Relaxed structures from a DFT study of interstitial H in amorphous InGaZnO4

They can include metastable forms and reference structures, such as a clean host or a free molecule. Learned potentials proposed many of the starting structures, and made any amorphous part.

A periodic cell (Ga24HIn24O96Zn24, charge +1), relaxed in HSE06:
169
Lattice="12.855 0 0 0 12.855 0 0 0 12.855" pbc="T T T"
O 5.523 7.493 0.144
O 0.843 7.722 0.33
O 11.28 8.676 0.292
O 8.291 7.475 0.402
In 2.832 7.904 0.417
O 2.921 9.969 0.623
Zn 4.738 10.78 0.863
In 7.938 11.559 0.938
O 0.81 3.992 0.985
O 0.205 11.036 1.028
Ga 5.839 0.735 1.139
Zn 7.966 3.357 1.128
Zn 11.23 10.461 1.131
In 5.194 5.784 1.316
Ga 6.687 8.562 1.254
Zn 0.655 0.406 1.498
Ga 10.291 1.08 1.503
In 11.669 4.14 1.464
O 11.136 6.059 1.468
Zn 2.393 3.081 1.629
Zn 12.334 7.484 1.632
O 9.867 2.9 1.735
O 4.352 1.676 1.818
Zn 9.408 6.706 1.835
O 6.98 1.928 2.115
O 6.667 4.548 2.052
O 3.545 6.915 2.07
O 7.936 9.771 2.12
O 6.181 12.048 2.092
O 2.284 12.225 2.081
O 5.28 9.475 2.267
O 11.808 0.624 2.435
O 9.075 12.846 2.418
O 3.755 4.288 2.536
In 1.43 10.476 2.705
O 6.42 7.092 2.767
O 1.564 1.831 2.944
In 5.459 3.069 3.036
O 10.548 10.565 3.005
O 0.204 8.581 3.087
In 3.259 0.658 3.327
O 9.006 5.199 3.356
Ga 3.088 5.714 3.432
O 9.896 7.839 3.368
Zn 4.669 8.136 3.538
Ga 9.118 9.461 3.454
Zn 7.865 0.958 3.638
O 11.815 3.83 3.579
Ga 7.248 5.696 3.683
In 6.216 10.784 3.719
O 1.35 6.072 3.797
O 2.714 9.181 3.809
Zn 10.698 12.423 3.822
Zn 9.82 3.205 3.9
Zn 11.775 9.546 4.16
In 12.813 1.887 4.318
Ga 1.456 7.897 4.26
O 0.121 11.117 4.291
O 4.295 12.026 4.421
O 4.482 2.014 4.592
Ga 0.083 4.922 4.579
O 10.757 1.495 4.708
O 8.067 2.632 4.689
O 5.86 4.711 4.673
O 4.02 6.633 4.748
H 5.207 5.466 4.755
In 9.97 6.384 4.848
O 8.026 9.844 4.879
O 7.003 12.539 4.93
O 5.366 9.397 5.079
Zn 3.629 10.342 5.157
O 0.957 3.534 5.363
O 11.944 6.186 5.392
O 7.858 6.654 5.388
In 5.257 0.435 5.817
O 11.009 8.929 5.79
O 10.05 11.881 5.842
O 0.71 0.631 5.864
Zn 4.635 3.496 5.915
Ga 0.621 11.695 5.947
O 1.325 8.027 6.076
Zn 8.149 11.47 6.081
In 6.944 8.483 6.175
O 2.238 10.937 6.362
Zn 10.495 0.927 6.545
O 9.713 4.985 6.487
O 3.402 4.686 6.631
Zn 12.347 7.727 6.634
In 7.732 2.749 6.688
Ga 10.751 10.449 6.78
In 3.905 6.735 6.912
O 5.679 2.245 6.991
Ga 1.82 3.793 6.99
Ga 8.147 5.764 7.126
O 5.931 6.954 7.244
Ga 2.039 9.336 7.184
O 8.683 1.075 7.441
O 3.87 9.005 7.444
O 12.406 10.987 7.353
O 7.118 10.322 7.485
Zn 11.407 5.21 7.555
O 11.757 1.791 7.695
O 4.659 12.636 7.667
Zn 0.765 1.101 7.829
O 2.416 2.237 7.805
O 0.563 4.826 7.814
O 7.48 4.283 8.068
O 8.368 7.321 8.077
O 11.561 7.058 8.181
In 5.117 10.68 8.227
O 9.767 10.034 8.253
In 4.308 1.814 8.604
O 2.853 6.774 8.691
O 1.251 9.152 8.775
Zn 6.677 7.208 9.048
In 10.05 8.036 9.114
Ga 11.429 2.657 9.241
Ga 8.24 10.619 9.176
O 1.002 12.539 9.248
Ga 8.6 1.037 9.267
O 11.143 4.461 9.367
In 1.197 5.864 9.469
In 12.693 10.546 9.512
In 3.12 8.588 9.75
Zn 2.746 12.028 9.742
O 6.951 1.653 9.848
O 3.813 10.518 9.84
O 4.748 3.424 9.929
O 6.496 11.19 9.866
O 9.844 2.11 10.008
O 8.964 12.221 10.001
In 6.809 3.792 10.132
O 5.394 8.187 10.103
O 0.053 2.131 10.202
O 4.072 0.64 10.334
O 8.305 9.152 10.379
O 11.312 9.09 10.476
O 6.654 5.877 10.558
O 1.922 4.407 10.763
O 11.804 12.015 10.826
Ga 11.191 5.48 10.902
O 12.688 6.568 10.869
In 6.062 0.024 10.978
Ga 0.286 0.428 10.97
O 9.78 6.68 10.958
Zn 6.361 9.543 11.052
O 0.947 9.713 11.247
Ga 3.591 3.901 11.291
Ga 5.061 6.736 11.351
O 3.243 7.304 11.37
Ga 10.133 12.303 11.475
Ga 12.63 8.294 11.732
O 1.959 12.356 11.706
Zn 9.777 2.79 11.82
In 0.622 3.225 11.928
Zn 8.171 5.977 11.866
O 8.116 3.931 12.029
In 9.57 8.773 12.014
Ga 3.276 0.748 12.098
O 11.338 4.032 12.108
O 4.628 5.065 12.257
O 2.933 2.51 12.406
O 10.086 0.952 12.542
Ga 1.515 10.78 12.598
O 7.188 0.387 12.662
O 0.3 1.261 12.657
O 9.671 10.947 12.698
O 4.66 12.607 12.743
O 6.521 10.112 12.822

A periodic cell (Ga24HIn24O96Zn24, charge -1), relaxed in r2SCAN:
169
Lattice="12.855 0 0 0 12.855 0 0 0 12.855" pbc="T T T"
O 5.521 7.484 0.229
O 0.817 7.698 0.393
O 11.295 8.786 0.372
O 3.097 9.896 0.438
O 8.282 7.467 0.457
In 2.822 7.828 0.482
O 0.702 3.983 0.834
Zn 4.755 10.786 0.913
In 7.894 11.556 0.915
O 0.347 10.875 0.957
Zn 8.021 3.285 1.099
Zn 11.27 10.715 1.13
Ga 5.838 0.779 1.151
Ga 6.711 8.559 1.299
Zn 0.66 0.339 1.379
Ga 10.216 0.967 1.376
In 11.628 4.187 1.424
Zn 2.2 3.024 1.539
In 5.297 5.796 1.494
O 11.101 6.12 1.451
O 9.927 2.816 1.714
Zn 12.296 7.571 1.733
O 4.405 1.823 1.818
Zn 9.345 6.66 1.933
O 11.662 12.841 1.862
O 6.866 4.531 2.011
O 6.056 12.02 2.05
O 2.367 12.207 1.976
O 3.497 6.802 2.105
O 7.98 9.769 2.111
O 7.069 1.868 2.202
O 5.31 9.42 2.323
O 9.004 12.766 2.307
H 2.568 4.09 2.736
In 1.399 10.52 2.738
O 1.435 1.681 2.827
O 6.475 7.064 2.921
O 10.619 10.485 3.043
In 5.615 3.046 3.135
O 0.304 8.589 3.17
In 3.29 0.681 3.257
O 9.048 5.187 3.443
O 9.896 7.829 3.42
O 4.708 4.873 3.454
Ga 3.007 5.545 3.45
Ga 9.137 9.477 3.482
O 11.844 3.834 3.581
Zn 4.675 8.085 3.599
Zn 8.041 0.871 3.678
O 1.24 6.104 3.722
In 6.187 10.808 3.749
Zn 11.099 12.261 3.738
Zn 9.906 3.324 3.787
Ga 7.207 5.559 3.841
O 2.757 9.36 3.778
Zn 11.831 9.448 4.225
Ga 1.716 7.872 4.298
O 0.064 11.219 4.333
O 4.288 12.051 4.424
O 11.188 1.157 4.491
In 0.197 1.954 4.495
O 4.385 2.038 4.589
Ga 0.068 4.987 4.573
O 3.46 6.991 4.788
O 8.792 2.22 4.864
O 8.008 9.888 4.881
O 6.958 12.574 4.916
O 6.639 4.103 4.982
In 9.926 6.426 4.955
O 5.348 9.408 5.131
Zn 3.628 10.39 5.198
O 1.069 3.651 5.363
O 7.824 6.693 5.447
O 11.889 6.114 5.554
In 5.201 0.511 5.834
Zn 4.827 3.734 5.774
O 10.94 8.937 5.829
O 9.969 11.91 5.895
O 0.988 0.671 5.968
Ga 0.633 11.76 6.01
O 1.217 8.167 6.054
Zn 8.1 11.545 6.103
In 6.951 8.522 6.209
Zn 10.309 1.06 6.26
O 2.244 10.982 6.418
In 7.717 2.926 6.517
O 3.507 4.749 6.622
O 9.604 4.987 6.564
Zn 12.328 7.779 6.69
Ga 10.699 10.497 6.794
In 3.86 6.823 6.895
O 5.655 2.309 6.964
Ga 1.919 3.89 7.018
Ga 8.033 5.805 7.188
Ga 2.018 9.364 7.202
O 8.556 1.143 7.345
O 5.899 6.964 7.263
O 12.381 11.007 7.347
O 11.677 1.892 7.476
Zn 11.411 5.255 7.508
O 3.849 9.038 7.462
O 7.113 10.364 7.509
O 4.627 12.666 7.698
O 0.61 4.912 7.787
Zn 0.73 1.228 7.871
O 2.399 2.348 7.909
O 7.412 4.316 8.128
O 8.287 7.386 8.123
O 11.509 7.091 8.214
In 5.079 10.695 8.237
O 9.78 10.059 8.316
In 4.349 1.924 8.6
O 2.846 6.827 8.718
O 1.174 9.107 8.756
Ga 8.485 1.085 9.149
Ga 11.317 2.68 9.068
Zn 6.584 7.237 9.093
In 9.992 8.062 9.168
Ga 8.207 10.642 9.185
O 0.964 12.566 9.198
O 11.178 4.498 9.316
In 1.183 5.917 9.49
In 12.649 10.507 9.506
Zn 2.74 12.116 9.631
O 6.848 1.661 9.821
O 3.735 10.56 9.836
O 9.72 2.21 9.857
In 3.03 8.623 9.856
O 6.447 11.185 9.9
O 8.902 12.281 9.927
O 4.72 3.5 10.004
O 12.78 2.097 10.062
In 6.796 3.823 10.144
O 5.325 8.209 10.176
O 4.012 0.703 10.308
O 8.295 9.189 10.427
O 11.301 9.085 10.542
O 6.611 5.92 10.624
O 1.905 4.394 10.735
O 11.762 11.994 10.787
Ga 0.251 0.407 10.896
Ga 11.149 5.512 10.863
O 12.662 6.579 10.911
In 6.005 0.053 10.983
O 9.729 6.693 10.975
Zn 6.34 9.542 11.082
O 1.013 9.635 11.21
Ga 3.559 3.937 11.381
Ga 5.026 6.718 11.446
O 3.195 7.225 11.405
Ga 10.073 12.323 11.393
Zn 9.729 2.815 11.698
O 1.944 12.336 11.653
In 0.501 3.232 11.781
Ga 12.619 8.309 11.813
Zn 8.137 5.99 11.928
O 8.095 3.935 12.008
Ga 3.224 0.762 12.069
O 11.25 4.051 12.051
In 9.574 8.815 12.096
O 10.002 1.006 12.396
O 2.869 2.515 12.449
O 4.587 5.058 12.412
Ga 1.653 10.722 12.534
O 0.292 1.269 12.553
O 7.164 0.442 12.664
O 9.649 10.997 12.653
O 4.632 12.671 12.738
O 6.522 10.107 12.845

A periodic cell (Ga24HIn24O96Zn24, charge -1), relaxed in HSE06:
169
Lattice="12.855 0 0 0 12.855 0 0 0 12.855" pbc="T T T"
O 5.562 7.463 0.234
O 8.301 7.45 0.432
O 0.808 7.673 0.367
O 11.291 8.774 0.355
In 2.798 7.824 0.465
O 3.08 9.884 0.459
O 0.671 3.965 0.833
Zn 4.76 10.765 0.898
In 7.899 11.546 0.907
O 0.336 10.878 0.988
Zn 8.004 3.29 1.09
Zn 11.258 10.699 1.127
Ga 5.842 0.757 1.159
Ga 6.726 8.574 1.262
Zn 0.649 0.345 1.392
Ga 10.199 0.972 1.368
In 11.611 4.188 1.422
In 5.304 5.803 1.504
O 11.108 6.113 1.509
Zn 2.168 3.026 1.551
O 9.921 2.822 1.699
Zn 12.312 7.567 1.724
O 4.409 1.792 1.832
O 11.653 0.019 1.87
Zn 9.35 6.682 1.937
O 6.852 4.525 2.013
O 8.047 9.729 2.018
O 2.341 12.208 2.009
O 3.497 6.812 2.078
O 6.077 12.002 2.052
O 7.051 1.869 2.193
O 5.353 9.421 2.325
O 8.99 12.773 2.292
H 2.538 4.1 2.745
In 1.379 10.528 2.761
O 1.435 1.684 2.859
O 6.463 7.04 2.956
O 10.601 10.498 3.042
In 5.601 3.045 3.12
O 0.299 8.592 3.178
In 3.283 0.686 3.258
O 4.68 4.856 3.421
Ga 3.001 5.566 3.427
O 9.877 7.839 3.443
O 9.032 5.193 3.453
Ga 9.118 9.483 3.458
O 11.839 3.831 3.572
Zn 4.686 8.086 3.587
Zn 8.025 0.872 3.671
O 1.242 6.112 3.728
Zn 11.111 12.276 3.728
Zn 9.897 3.327 3.787
O 2.74 9.364 3.769
In 6.142 10.83 3.764
Ga 7.201 5.548 3.856
Zn 11.81 9.456 4.209
Ga 1.71 7.88 4.307
O 0.051 11.224 4.345
O 4.278 12.064 4.424
O 11.19 1.158 4.523
In 0.192 1.952 4.517
O 4.393 2.032 4.583
Ga 0.058 4.989 4.551
O 3.456 7 4.775
O 7.958 9.89 4.827
O 8.762 2.233 4.852
In 9.924 6.417 4.944
O 6.939 12.577 4.925
O 6.614 4.101 4.977
O 5.325 9.419 5.129
Zn 3.603 10.399 5.184
O 1.026 3.656 5.383
O 11.888 6.127 5.521
O 7.838 6.689 5.483
In 5.192 0.519 5.832
Zn 4.807 3.723 5.767
O 10.951 8.968 5.829
O 9.95 11.904 5.934
O 0.982 0.662 5.973
Ga 0.621 11.756 6.021
O 1.23 8.166 6.07
Zn 8.086 11.516 6.08
In 6.922 8.514 6.181
Zn 10.312 1.052 6.288
O 2.226 10.971 6.408
In 7.685 2.916 6.504
O 3.49 4.76 6.597
O 9.647 4.988 6.552
Zn 12.316 7.782 6.661
Ga 10.707 10.503 6.816
In 3.845 6.826 6.873
O 5.633 2.307 6.974
Ga 1.911 3.904 7.015
Ga 8.106 5.789 7.205
O 5.862 7.011 7.245
Ga 2.015 9.369 7.218
O 8.562 1.186 7.355
O 12.384 11.01 7.377
O 11.693 1.877 7.498
Zn 11.438 5.27 7.514
O 3.845 9.055 7.484
O 7.102 10.34 7.499
O 4.633 12.666 7.682
O 0.631 4.926 7.817
Zn 0.745 1.218 7.879
O 2.403 2.363 7.902
O 7.426 4.31 8.111
O 11.488 7.111 8.19
O 8.287 7.344 8.167
In 5.09 10.712 8.227
O 9.759 10.038 8.305
In 4.328 1.917 8.604
O 2.861 6.821 8.705
O 1.228 9.147 8.8
Ga 11.33 2.677 9.075
Zn 6.558 7.194 9.069
Ga 8.5 1.093 9.152
In 9.99 8.061 9.166
Ga 8.215 10.643 9.182
O 0.991 12.572 9.223
O 11.175 4.491 9.307
In 1.232 5.905 9.515
In 12.664 10.507 9.533
Zn 2.752 12.085 9.687
O 6.872 1.661 9.841
In 3.11 8.608 9.814
O 3.783 10.549 9.846
O 9.743 2.199 9.862
O 6.465 11.207 9.883
O 8.922 12.283 9.909
O 4.725 3.475 10.016
O 12.784 2.104 10.082
In 6.794 3.812 10.128
O 5.349 8.19 10.186
O 4.029 0.699 10.315
O 8.307 9.208 10.438
O 11.297 9.084 10.527
O 6.599 5.89 10.614
O 1.917 4.39 10.767
Ga 11.165 5.515 10.838
O 11.767 12.009 10.778
Ga 0.262 0.411 10.899
O 12.674 6.585 10.876
In 6.015 0.057 10.983
O 9.748 6.691 10.962
Zn 6.356 9.554 11.055
O 0.965 9.669 11.245
Ga 3.575 3.925 11.399
O 3.219 7.252 11.399
Ga 10.079 12.327 11.384
Ga 5.041 6.713 11.46
Zn 9.739 2.822 11.691
O 1.963 12.329 11.677
In 0.498 3.232 11.787
Ga 12.611 8.309 11.799
Zn 8.148 5.983 11.895
O 8.093 3.926 11.991
O 11.259 4.068 12.043
Ga 3.236 0.762 12.079
In 9.576 8.814 12.091
O 10.004 1.006 12.392
O 4.581 5.069 12.421
O 0.331 1.269 12.55
O 2.895 2.511 12.468
Ga 1.64 10.725 12.564
O 9.654 11.003 12.641
O 7.16 0.415 12.665
O 4.642 12.67 12.74
O 6.508 10.111 12.828

A periodic cell (Ga24HIn24O96Zn24, charge -1), relaxed in r2SCAN:
169
Lattice="12.855 0 0 0 12.855 0 0 0 12.855" pbc="T T T"
O 5.519 7.488 0.203
O 11.263 8.697 0.369
O 8.296 7.45 0.471
O 0.881 7.835 0.479
In 2.901 7.912 0.635
O 3.05 9.994 0.559
O 0.819 4.013 0.911
Zn 4.799 10.782 0.875
In 7.933 11.533 0.898
O 0.243 10.914 0.962
Ga 5.86 0.731 1.083
Zn 11.223 10.555 1.126
Zn 8.014 3.348 1.174
In 5.166 5.732 1.285
Ga 6.712 8.516 1.303
Zn 0.658 0.444 1.43
Ga 10.24 0.993 1.405
Zn 2.395 2.987 1.409
In 11.7 4.134 1.462
O 11.158 6.069 1.47
O 4.34 1.604 1.73
O 9.928 2.838 1.747
Zn 12.333 7.509 1.745
Zn 9.405 6.657 1.912
O 6.693 4.542 1.999
O 6.113 12.004 2.017
O 11.736 0.293 2.131
O 6.985 1.902 2.122
O 3.798 4.187 2.061
O 7.995 9.737 2.091
O 2.213 12.204 2.056
O 3.574 6.842 2.298
O 5.318 9.429 2.301
O 9.009 12.784 2.303
In 1.332 10.472 2.745
O 1.533 1.837 2.837
O 6.391 7.037 2.87
In 5.434 3.058 2.993
O 10.611 10.53 3.026
O 0.266 8.551 3.212
In 3.249 0.634 3.262
O 8.991 5.217 3.34
Ga 3.077 5.281 3.398
O 9.969 7.844 3.424
Ga 9.152 9.468 3.458
Zn 7.934 0.907 3.595
O 11.892 3.834 3.613
Zn 4.735 8.074 3.592
Ga 7.187 5.576 3.743
O 1.364 6.048 3.719
In 6.209 10.814 3.72
O 2.754 9.265 3.754
Zn 11.05 12.331 3.818
Zn 10.051 3.075 3.852
Zn 11.777 9.442 4.23
Ga 1.698 7.826 4.276
O 0.013 11.207 4.349
O 4.293 12.019 4.385
In 0.208 1.96 4.457
O 4.328 2.037 4.523
O 11.09 1.324 4.62
Ga 0.125 4.988 4.61
O 8.52 2.376 4.709
O 6.298 4.236 4.75
In 9.909 6.345 4.887
O 8.049 9.897 4.862
O 6.964 12.574 4.888
H 3.879 6.168 5.018
O 5.392 9.448 5.121
Zn 3.641 10.352 5.15
O 3.779 7.137 5.18
O 1.135 3.644 5.362
O 7.815 6.688 5.417
O 11.9 6.146 5.492
Zn 4.617 3.744 5.692
In 5.195 0.508 5.774
O 0.976 0.66 5.923
O 10.978 8.956 5.89
O 10 11.934 5.883
O 1.274 8.107 6.045
Ga 0.659 11.74 5.996
Zn 8.118 11.554 6.065
In 6.98 8.541 6.178
Zn 10.391 1.034 6.431
O 2.255 10.921 6.368
In 7.624 2.95 6.456
O 9.629 5.031 6.568
Zn 12.354 7.757 6.634
Ga 10.73 10.53 6.812
O 5.605 2.34 6.856
O 3.549 4.811 6.854
Ga 1.935 3.908 7.049
Ga 8.014 5.859 7.192
Ga 2.084 9.303 7.191
O 8.606 1.231 7.328
In 4.067 6.835 7.333
O 6.129 7.009 7.439
O 12.377 11.124 7.361
Zn 11.381 5.244 7.512
O 3.91 9.045 7.501
O 7.179 10.366 7.494
O 11.732 1.896 7.575
O 0.55 4.861 7.74
O 4.676 12.659 7.652
Zn 0.76 1.216 7.854
O 2.41 2.326 7.867
O 7.406 4.323 8.06
O 8.548 7.376 8.117
In 5.103 10.688 8.24
O 11.811 7.053 8.299
O 9.877 10.08 8.367
In 4.366 1.92 8.532
O 1.166 9.232 8.729
O 2.714 6.949 8.875
Ga 8.54 1.141 9.14
Ga 11.389 2.728 9.153
In 10.21 8.051 9.15
Ga 8.252 10.634 9.168
O 0.99 12.604 9.227
Zn 6.965 7.453 9.264
O 11.235 4.553 9.392
In 0.955 6.006 9.397
In 12.652 10.608 9.495
Zn 2.76 12.135 9.641
O 6.894 1.717 9.791
O 9.782 2.223 9.903
O 4.725 3.542 9.851
O 3.771 10.595 9.872
O 6.487 11.197 9.864
O 8.931 12.305 9.907
In 2.854 8.754 10.018
O 12.853 2.148 10.121
In 6.786 3.89 10.103
O 5.383 8.238 10.106
O 4.065 0.713 10.253
O 8.265 9.146 10.378
O 6.72 5.976 10.603
O 11.356 9.133 10.566
O 1.844 4.506 10.654
O 11.791 12.049 10.811
In 6.062 0.079 10.919
Ga 0.281 0.466 10.948
Ga 11.157 5.515 10.987
O 12.653 6.608 11.039
O 9.755 6.717 10.995
Zn 6.283 9.607 11.071
Ga 3.524 4.01 11.177
O 1.053 9.683 11.234
Ga 5.043 6.82 11.35
Ga 10.086 12.334 11.393
O 3.245 7.413 11.532
O 1.953 12.392 11.69
Zn 9.726 2.811 11.755
In 0.581 3.295 11.825
Ga 12.652 8.343 11.868
Ga 3.3 0.785 12.018
Zn 8.16 5.967 11.967
O 8.112 3.944 12.054
O 11.289 4.027 12.116
O 4.618 5.118 12.145
In 9.552 8.773 12.052
O 2.898 2.551 12.265
O 10.041 0.993 12.431
O 7.213 0.396 12.616
O 0.283 1.331 12.608
Ga 1.618 10.795 12.597
O 9.677 10.966 12.63
O 4.678 12.614 12.643
O 6.548 10.082 12.838

A periodic cell (Ga24HIn24O96Zn24, charge -1), relaxed in HSE06:
169
Lattice="12.855 0 0 0 12.855 0 0 0 12.855" pbc="T T T"
O 5.614 7.431 0.219
O 11.279 8.743 0.374
O 8.334 7.427 0.456
O 0.867 7.757 0.461
O 3.078 9.954 0.576
In 2.858 7.879 0.674
O 0.786 3.986 0.883
Zn 4.824 10.736 0.867
In 7.93 11.52 0.891
O 0.299 10.78 0.974
Ga 5.857 0.697 1.092
Zn 7.967 3.312 1.131
Zn 11.239 10.688 1.137
In 5.181 5.72 1.31
Ga 6.756 8.522 1.271
Zn 0.623 0.45 1.437
Ga 10.195 0.978 1.379
Zn 2.364 3 1.405
In 11.697 4.149 1.453
O 11.16 6.07 1.532
O 4.337 1.567 1.723
O 9.936 2.826 1.728
Zn 12.32 7.545 1.746
O 11.653 0.042 1.913
Zn 9.409 6.672 1.927
O 3.787 4.171 2.025
O 6.685 4.509 2.032
O 8.089 9.696 1.992
O 6.111 11.968 2.012
O 6.965 1.888 2.139
O 2.17 12.199 2.063
O 3.607 6.827 2.297
O 5.396 9.403 2.317
O 8.966 12.792 2.289
O 1.485 1.819 2.838
In 1.336 10.449 2.763
O 6.403 6.976 2.935
In 5.394 3.035 2.97
O 10.609 10.513 3.056
In 3.223 0.626 3.237
O 0.281 8.519 3.244
O 9.018 5.178 3.406
O 9.912 7.842 3.445
Ga 9.135 9.482 3.447
Ga 3.176 5.22 3.47
Zn 7.951 0.92 3.621
O 11.892 3.846 3.606
Zn 4.758 8.052 3.585
O 1.445 6.021 3.741
O 2.755 9.255 3.737
In 6.157 10.839 3.744
Zn 9.96 3.259 3.792
Ga 7.2 5.529 3.788
Zn 11.108 12.305 3.77
Zn 11.79 9.437 4.232
Ga 1.731 7.802 4.306
O 0.033 11.203 4.348
O 4.263 12.021 4.375
O 11.169 1.239 4.538
In 0.22 1.987 4.51
O 4.301 2.015 4.489
Ga 0.137 5.012 4.573
O 8.651 2.309 4.794
O 6.387 4.151 4.797
O 7.986 9.908 4.813
In 9.934 6.387 4.911
O 6.918 12.599 4.9
H 3.833 6.221 5.064
O 5.37 9.451 5.119
Zn 3.615 10.343 5.142
O 3.725 7.183 5.207
O 1.102 3.671 5.398
O 11.934 6.194 5.439
O 7.838 6.681 5.462
Zn 4.554 3.843 5.586
In 5.137 0.519 5.768
O 0.987 0.66 5.94
O 10.965 8.983 5.885
O 9.948 11.941 5.926
Ga 0.65 11.746 6.002
O 1.271 8.145 6.06
Zn 8.079 11.55 6.056
In 6.948 8.534 6.154
Zn 10.317 1.093 6.323
In 7.533 2.921 6.422
O 2.244 10.93 6.363
O 9.711 5.081 6.574
Zn 12.348 7.783 6.63
O 5.524 2.349 6.839
Ga 10.718 10.551 6.817
O 3.554 4.842 6.904
Ga 1.939 3.947 7.064
Ga 8.103 5.835 7.203
Ga 2.081 9.331 7.211
O 8.555 1.259 7.326
In 4.039 6.873 7.348
O 6.081 7.058 7.413
O 12.373 11.119 7.367
O 11.697 1.914 7.531
Zn 11.432 5.289 7.535
O 3.904 9.076 7.505
O 7.163 10.346 7.493
O 4.659 12.653 7.639
O 0.587 4.931 7.769
Zn 0.73 1.224 7.855
O 2.377 2.357 7.882
O 7.423 4.313 8.024
O 8.529 7.335 8.18
In 5.107 10.699 8.239
O 11.772 7.104 8.289
O 9.86 10.069 8.358
In 4.321 1.938 8.522
O 1.194 9.277 8.759
O 2.736 6.985 8.925
Ga 8.537 1.155 9.126
Ga 11.372 2.729 9.118
Zn 6.899 7.387 9.223
In 10.189 8.07 9.17
Ga 8.26 10.645 9.166
O 0.995 12.608 9.238
O 11.251 4.551 9.385
In 1.017 6.003 9.447
In 12.65 10.607 9.505
Zn 2.767 12.13 9.651
O 6.908 1.726 9.818
O 9.77 2.249 9.877
O 4.723 3.523 9.868
O 3.788 10.593 9.87
O 6.497 11.217 9.854
O 8.94 12.322 9.883
O 12.818 2.139 10.113
In 6.779 3.878 10.066
O 5.409 8.218 10.141
In 2.857 8.777 10.063
O 4.071 0.718 10.242
O 8.311 9.194 10.414
O 6.712 5.93 10.59
O 11.373 9.144 10.563
O 1.858 4.489 10.682
O 11.788 12.053 10.804
In 6.062 0.088 10.918
Ga 0.281 0.46 10.938
Ga 11.176 5.53 10.958
O 12.664 6.627 11.012
O 9.778 6.728 10.995
Zn 6.34 9.606 11.045
Ga 3.539 3.994 11.208
O 1.078 9.672 11.256
Ga 5.057 6.82 11.384
Ga 10.081 12.351 11.377
O 3.284 7.455 11.581
Zn 9.737 2.834 11.728
O 1.966 12.377 11.7
In 0.562 3.282 11.805
Zn 8.172 5.969 11.932
Ga 12.654 8.359 11.877
Ga 3.306 0.776 12.011
O 8.109 3.939 12.056
O 11.294 4.056 12.107
In 9.578 8.797 12.08
O 4.61 5.126 12.163
O 2.911 2.535 12.271
O 10.013 1.013 12.403
O 7.199 0.377 12.623
O 0.312 1.327 12.588
Ga 1.661 10.782 12.616
O 9.678 10.998 12.62
O 4.686 12.61 12.626
O 6.547 10.073 12.825
